Relaxed surfaces of HgMg2Te3 (Cmc21)

Miller indices refer to the conventional cell with roughly a = 13.7 Å, b = 7.9 Å, c = 7.5 Å. A slab's termination, or an adsorbate's site, needn't be the most stable one. Unless it was free, the lattice is the bulk crystal's, which may come from another functional.

A (100) slab (4 Hg, 8 Mg and 12 Te atoms), relaxed in r2SCAN+rVV10 with the first 8 atoms held:
24
Lattice="7.4976 0 0 0 7.9053 0 0 0 25.7185" pbc="T T F"
Hg 7.472 1.326 11.71
Te 4.642 1.352 11.71
Te 0.893 6.554 11.71
Hg 3.723 6.579 11.71
Mg 3.748 2.64 14.009
Te 0.962 2.654 14.021
Te 4.711 5.251 14.021
Mg 7.497 5.265 14.009
Te 4.637 1.442 6.998
Te 0.889 6.463 6.998
Mg 7.184 0.873 7.733
Mg 3.435 7.033 7.733
Mg 3.805 2.615 9.342
Mg 0.056 5.29 9.342
Te 0.987 2.648 9.404
Te 4.736 5.257 9.404
Mg 0.012 1.324 16.302
Te 4.7 1.315 16.256
Te 0.951 6.591 16.256
Mg 3.761 6.581 16.302
Hg 3.348 3.125 17.978
Hg 7.097 4.78 17.978
Te 0.804 2.438 18.724
Te 4.553 5.467 18.724

A (110) slab (4 Hg, 8 Mg and 12 Te atoms), relaxed in r2SCAN+rVV10:
24
Lattice="7.4976 0 0 0 7.9077 0 0 0 25.7392" pbc="T T F"
Te 0.949 1.518 6.966
Te 4.619 6.448 6.994
Hg 7.166 7.128 7.744
Mg 3.467 0.878 7.779
Mg 0.092 2.679 9.323
Mg 3.827 5.269 9.364
Te 4.778 2.635 9.451
Te 1.017 5.309 9.486
Te 0.971 1.316 11.63
Te 4.785 6.54 11.675
Hg 3.811 1.311 11.808
Mg 0.081 6.573 11.782
Hg 0.063 2.64 13.931
Mg 3.829 5.286 13.957
Te 4.72 2.636 14.11
Te 1.036 5.319 14.064
Te 1.029 1.316 16.289
Te 4.766 6.55 16.254
Mg 3.84 1.273 16.416
Mg 0.078 6.591 16.375
Mg 7.215 3.074 17.961
Hg 3.418 4.731 17.995
Te 0.87 5.411 18.745
Te 4.698 2.434 18.773

A (310) slab (6 Hg, 12 Mg and 18 Te atoms), relaxed in r2SCAN+rVV10:
36
Lattice="7.4976 0 0 0 13.6938 0 0 0 23.5796" pbc="T T F"
Te 0.882 0.067 6.867
Te 0.875 4.579 6.939
Te 0.803 9.074 6.877
Mg 3.373 4.565 7.889
Hg 3.304 9.173 7.883
Mg 3.372 13.679 7.871
Mg 0.121 2.311 8.325
Hg 0.29 11.438 8.278
Mg 0.117 6.813 8.375
Te 4.774 2.275 8.511
Te 4.773 6.836 8.567
Te 4.784 11.427 8.576
Te 0.981 2.249 11.019
Te 1.06 6.885 11.03
Te 1.062 11.41 11.063
Hg 3.822 2.27 11.246
Mg 3.859 6.874 11.213
Mg 3.857 11.395 11.217
Hg 0.073 4.575 12.334
Mg 0.108 9.145 12.363
Mg 0.111 13.665 12.366
Te 4.811 9.129 12.517
Te 4.809 13.655 12.55
Te 4.729 4.596 12.561
Te 1.025 0.01 15.013
Te 1.035 9.112 15.004
Te 1.026 4.571 15.069
Mg 3.866 0.032 15.205
Mg 3.87 4.534 15.255
Hg 4.039 9.102 15.302
Mg 7.122 2.281 15.691
Mg 7.121 6.86 15.709
Hg 7.053 11.366 15.697
Te 4.624 2.267 16.641
Te 4.631 6.778 16.713
Te 4.552 11.465 16.702

A (010) slab (6 Hg, 12 Mg and 18 Te atoms), relaxed in r2SCAN+rVV10:
36
Lattice="7.4976 0 0 0 13.6978 0 0 0 23.5813" pbc="T T F"
Te 4.628 2.37 6.873
Te 4.537 6.849 6.918
Te 4.628 11.328 6.873
Mg 7.123 2.275 7.868
Hg 7.032 6.849 7.918
Mg 7.123 11.422 7.868
Hg 4.075 0 8.223
Mg 3.867 4.581 8.379
Mg 3.867 9.116 8.379
Te 1.041 0 8.481
Te 1.023 4.55 8.585
Te 1.023 9.148 8.585
Te 4.725 0 11.044
Te 4.806 4.555 11.035
Te 4.806 9.143 11.035
Hg 0.067 0 11.171
Mg 0.107 4.557 11.239
Mg 0.107 9.141 11.239
Mg 3.855 2.292 12.342
Mg 3.855 11.406 12.342
Hg 3.816 6.849 12.41
Te 1.057 2.294 12.546
Te 0.976 6.849 12.537
Te 1.057 11.404 12.546
Te 4.772 2.299 14.996
Te 4.772 11.399 14.996
Te 4.79 6.849 15.101
Mg 0.119 2.267 15.202
Mg 0.119 11.43 15.202
Hg 0.327 6.849 15.358
Hg 3.283 0 15.663
Mg 3.375 4.574 15.713
Mg 3.375 9.124 15.713
Te 0.788 0 16.664
Te 0.879 4.479 16.709
Te 0.879 9.219 16.709

A (100) slab (6 Hg, 12 Mg and 18 Te atoms), relaxed in r2SCAN+rVV10 with the first 12 atoms held:
36
Lattice="7.4976 0 0 0 7.9053 0 0 0 32.5674" pbc="T T F"
Mg 3.748 2.64 14.009
Te 0.962 2.654 14.021
Te 4.711 5.251 14.021
Mg 7.497 5.265 14.009
Te 4.711 1.298 16.247
Te 0.962 6.607 16.247
Mg 7.497 1.313 16.259
Mg 3.748 6.593 16.259
Te 0.893 2.601 18.558
Hg 3.723 2.626 18.558
Te 4.642 5.304 18.558
Hg 7.472 5.279 18.558
Te 4.621 1.445 6.986
Te 0.872 6.46 6.986
Mg 7.163 0.866 7.727
Mg 3.415 7.039 7.727
Mg 3.785 2.631 9.323
Mg 0.037 5.274 9.323
Te 0.967 2.633 9.407
Te 4.716 5.272 9.407
Hg 7.467 1.314 11.731
Te 4.632 1.373 11.69
Te 0.883 6.532 11.69
Hg 3.718 6.591 11.731
Mg 7.488 1.309 20.841
Mg 3.739 6.596 20.841
Te 4.695 1.312 20.894
Te 0.946 6.593 20.894
Te 0.929 2.632 23.102
Te 4.678 5.273 23.102
Mg 3.738 2.638 23.173
Mg 7.487 5.268 23.173
Hg 7.075 0.827 24.827
Hg 3.326 7.079 24.827
Te 4.531 1.512 25.586
Te 0.783 6.393 25.586

A (110) slab (6 Hg, 12 Mg and 18 Te atoms), relaxed in r2SCAN+rVV10 with the first 12 atoms held:
36
Lattice="7.4976 0 0 0 7.9077 0 0 0 32.5861" pbc="T T F"
Hg 7.472 2.639 14.018
Te 4.642 2.651 14.04
Te 0.962 5.304 14.013
Mg 3.748 5.287 14.007
Te 0.962 1.301 16.324
Mg 3.748 1.304 16.306
Te 4.711 6.602 16.262
Mg 7.497 6.599 16.281
Te 0.893 5.252 18.546
Te 4.711 2.598 18.573
Mg 7.497 2.616 18.579
Hg 3.723 5.264 18.568
Te 0.858 1.525 6.973
Te 4.526 6.44 7.004
Hg 7.074 7.131 7.733
Mg 3.379 0.877 7.766
Mg 0.011 2.671 9.344
Te 4.694 2.64 9.426
Mg 3.74 5.272 9.384
Te 0.93 5.307 9.466
Te 0.87 1.327 11.666
Te 4.693 6.537 11.703
Mg 7.489 6.583 11.75
Hg 3.704 1.299 11.751
Mg 3.74 1.32 20.836
Hg 7.453 6.604 20.835
Te 0.944 1.366 20.883
Te 4.618 6.576 20.92
Te 4.679 2.596 23.12
Mg 7.489 2.631 23.202
Mg 3.76 5.232 23.242
Te 0.946 5.263 23.16
Mg 7.127 7.026 24.82
Hg 3.326 0.772 24.853
Te 0.777 1.463 25.582
Te 4.607 6.378 25.613
